Relaxed surfaces of SrHfSe3 (Pnma)

Miller indices refer to the conventional cell with roughly a = 7.4 Å, b = 10.2 Å, c = 7.0 Å. A slab's termination, or an adsorbate's site, needn't be the most stable one. Unless it was free, the lattice is the bulk crystal's, which may come from another functional.

A (100) slab (8 Hf, 24 Se and 8 Sr atoms), relaxed in r2SCAN+rVV10:
40
Lattice="6.9445 0 0 0 10.1289 0 0 0 29.3644" pbc="T T F"
Se 2.252 5.337 7.8
Se 2.252 9.856 7.8
Se 6.254 7.597 8.678
Sr 3.212 2.532 8.79
Se 0.134 2.532 8.891
Hf 0.242 5.22 9.226
Hf 0.242 9.973 9.226
Sr 3.342 7.597 9.674
Se 4.768 0.438 10.523
Se 4.768 4.627 10.523
Se 1.291 5.568 11.484
Se 1.291 9.625 11.484
Sr 6.681 2.532 12.053
Se 4.18 7.597 12.69
Hf 3.622 0.015 12.8
Hf 3.622 5.05 12.8
Se 2.725 2.532 12.888
Sr 0.181 7.597 13.555
Se 5.712 0.538 14.249
Se 5.712 4.526 14.249
Se 2.24 5.603 15.116
Se 2.24 9.59 15.116
Sr 3.653 2.532 15.809
Se 6.197 7.597 16.476
Hf 0.15 5.079 16.564
Hf 0.15 10.114 16.564
Se 0.708 2.532 16.674
Sr 3.208 7.597 17.311
Se 4.764 0.504 17.881
Se 4.764 4.561 17.881
Se 1.296 5.502 18.841
Se 1.296 9.691 18.841
Sr 6.814 2.532 19.69
Hf 3.714 0.155 20.138
Hf 3.714 4.909 20.138
Se 3.606 7.597 20.474
Sr 6.684 7.597 20.574
Se 2.781 2.532 20.686
Se 5.725 0.273 21.564
Se 5.725 4.792 21.564

A (001) slab (8 Hf, 24 Se and 8 Sr atoms), relaxed in r2SCAN+rVV10:
40
Lattice="7.4105 0 0 0 10.1289 0 0 0 28.3901" pbc="T T F"
Se 5.942 0.265 7.641
Se 5.942 4.799 7.641
Se 3.628 7.597 8.421
Sr 0.191 2.532 8.917
Sr 6.765 7.597 8.991
Hf 3.997 5.101 9.13
Hf 3.997 10.092 9.13
Se 3.314 2.532 9.392
Se 1.381 5.512 10.204
Se 1.381 9.681 10.204
Se 5.167 5.567 11.289
Se 5.167 9.626 11.289
Se 7.278 2.532 11.869
Sr 3 7.597 12.119
Sr 4.327 2.532 12.532
Hf 0.178 5.075 12.466
Hf 0.178 10.118 12.466
Se 0.149 7.597 13.258
Se 2.348 0.512 13.743
Se 2.348 4.552 13.743
Se 6.054 0.512 14.647
Se 6.054 4.552 14.647
Se 3.854 7.597 15.133
Sr 0.622 2.532 15.858
Hf 3.884 5.075 15.924
Hf 3.884 10.118 15.924
Sr 6.705 7.597 16.271
Se 3.573 2.532 16.521
Se 1.462 5.567 17.101
Se 1.462 9.626 17.101
Se 5.087 5.512 18.186
Se 5.087 9.681 18.186
Se 7.02 2.532 18.998
Hf 0.292 5.101 19.26
Hf 0.292 10.092 19.26
Sr 3.06 7.597 19.399
Sr 3.896 2.532 19.473
Se 7.333 7.597 19.969
Se 2.237 0.265 20.75
Se 2.237 4.799 20.75

A (010) slab (8 Hf, 24 Se and 8 Sr atoms), relaxed in r2SCAN+rVV10 with the first 20 atoms held:
40
Lattice="6.9445 0 0 0 7.4105 0 0 0 33.6421" pbc="T T F"
Se 4.759 1.424 12.764
Se 5.658 5.13 12.764
Hf 0 0 13.281
Hf 3.472 3.705 13.281
Se 1.287 2.281 13.798
Se 2.186 5.986 13.798
Sr 3.257 0.666 15.813
Se 4.194 3.586 15.813
Sr 0.216 4.372 15.813
Se 6.223 7.292 15.813
Se 1.287 2.281 17.829
Se 2.186 5.986 17.829
Hf 0 0 18.345
Hf 3.472 3.705 18.345
Se 4.759 1.424 18.862
Se 5.658 5.13 18.862
Se 0.722 0.119 20.878
Sr 6.729 3.039 20.878
Se 2.751 3.824 20.878
Sr 3.688 6.744 20.878
Se 1.276 2.247 7.62
Se 2.196 5.952 7.62
Hf 3.292 3.64 8.342
Hf 0.18 7.346 8.342
Se 4.858 1.487 8.495
Se 5.559 5.192 8.495
Sr 6.652 3.113 10.526
Sr 3.765 6.818 10.526
Se 0.784 0.158 10.765
Se 2.689 3.863 10.765
Se 4.761 1.451 22.877
Se 5.655 5.156 22.877
Hf 6.93 0.073 23.481
Hf 3.487 3.778 23.481
Se 1.317 2.29 23.856
Se 2.156 5.995 23.856
Sr 3.532 0.641 25.583
Sr 6.885 4.346 25.583
Se 3.968 3.611 26.043
Se 6.449 7.316 26.043

A (101) slab (12 Hf, 36 Se and 12 Sr atoms), relaxed in r2SCAN+rVV10:
60
Lattice="10.1289 0 0 0 10.1559 0 0 0 30.6717" pbc="T T F"
Se 0.531 9.51 7.621
Se 4.534 9.51 7.621
Sr 2.532 1.645 8.208
Sr 2.532 7.53 8.625
Se 2.532 4.519 9.335
Se 5.526 2.312 9.538
Se 9.668 2.312 9.538
Se 7.597 9.356 9.815
Hf 5.098 9.856 10.03
Hf 10.096 9.856 10.03
Hf 0.061 4.628 10.504
Hf 5.003 4.628 10.504
Se 2.532 0.046 10.755
Se 7.597 5.084 10.791
Se 0.375 7.203 10.786
Se 4.69 7.203 10.786
Sr 7.597 2.17 12.051
Sr 7.597 7.788 12.429
Se 5.474 0.087 12.818
Se 9.719 0.087 12.818
Se 0.651 3.904 12.809
Se 4.414 3.904 12.809
Sr 2.532 6.632 13.081
Sr 2.532 1.499 13.399
Se 5.603 6.934 14.687
Se 9.59 6.934 14.687
Se 7.597 3.746 14.84
Se 2.532 9.036 14.877
Hf 0 4.419 15.336
Hf 5.064 4.419 15.336
Hf 0 9.497 15.336
Hf 5.064 9.497 15.336
Se 2.532 5.092 15.831
Se 7.597 9.959 15.795
Se 0.539 1.904 15.985
Se 4.526 1.904 15.985
Sr 7.597 7.339 17.273
Sr 7.597 2.206 17.591
Se 5.715 4.935 17.863
Se 9.478 4.935 17.863
Se 0.41 8.751 17.854
Se 4.655 8.751 17.854
Sr 2.532 1.05 18.243
Sr 2.532 6.668 18.621
Se 5.439 1.635 19.886
Se 9.754 1.635 19.886
Se 2.532 3.754 19.88
Se 7.597 8.792 19.917
Hf 5.125 4.21 20.167
Hf 10.068 4.21 20.167
Hf 0.033 9.138 20.642
Hf 5.031 9.138 20.642
Se 2.532 9.638 20.857
Se 0.461 6.527 21.134
Se 4.603 6.527 21.134
Se 7.597 4.319 21.337
Sr 7.597 1.308 22.047
Sr 7.597 7.193 22.464
Se 5.595 9.484 23.051
Se 9.598 9.484 23.051

A (121) slab (12 Hf, 36 Se and 12 Sr atoms), relaxed in r2SCAN+rVV10:
60
Lattice="10.1559 0 0 -0.6588 14.3284 0 0 0 25.5166" pbc="T T F"
Se 4.923 2.328 7.75
Se 9.43 12.099 7.669
Se -0.207 4.875 7.77
Se 5.355 9.44 7.869
Se 2.613 7.095 8.296
Sr 2.509 3.911 8.928
Se 7.971 0.72 8.994
Sr 7.351 3.853 8.979
Se 2.258 13.711 9.046
Hf 5.313 0.354 9.209
Hf 0.178 6.857 9.237
Hf -0.409 13.942 9.204
Hf 4.991 7.487 9.336
Sr 2.883 10.698 9.401
Se 7.674 7.111 9.641
Sr 7.743 10.416 9.562
Se 0.352 9.315 10.502
Se 5.447 12.237 10.543
Se 4.779 5.035 10.619
Se 0.838 2.019 10.664
Se 0.904 5.735 11.367
Se 4.24 8.667 11.401
Se 9.354 12.851 11.442
Se 4.929 1.346 11.482
Se 7.943 3.668 11.969
Sr 7.774 0.485 12.149
Sr 2.354 0.215 12.699
Se 2.535 11.591 12.719
Hf 0.329 3.576 12.758
Hf 5.407 3.576 12.758
Sr 8.461 6.937 12.818
Se 7.621 9.889 12.798
Hf 0 10.74 12.758
Hf 5.078 10.74 12.758
Sr 3.041 6.667 13.367
Se 2.871 3.485 13.548
Se 5.886 5.807 14.034
Se 9.911 1.417 14.149
Se 0.802 8.629 14.074
Se 5.916 12.814 14.115
Se 6.036 2.117 14.898
Se -0.18 5.133 14.853
Se 4.709 9.244 14.974
Se -0.352 12.166 15.014
Se 3.141 0.041 15.875
Sr 2.413 11.065 15.954
Sr 7.273 10.783 16.116
Hf 5.164 13.993 16.181
Hf 0.481 0.295 16.28
Hf 5.502 6.798 16.308
Hf 0.409 7.539 16.313
Sr 3.464 3.3 16.537
Se 2.844 6.432 16.522
Se 7.898 7.769 16.47
Sr 8.305 3.242 16.588
Se 8.201 0.058 17.221
Se 4.801 12.041 17.647
Se 0.866 2.278 17.747
Se 5.891 4.824 17.767
Se 0.726 9.382 17.847
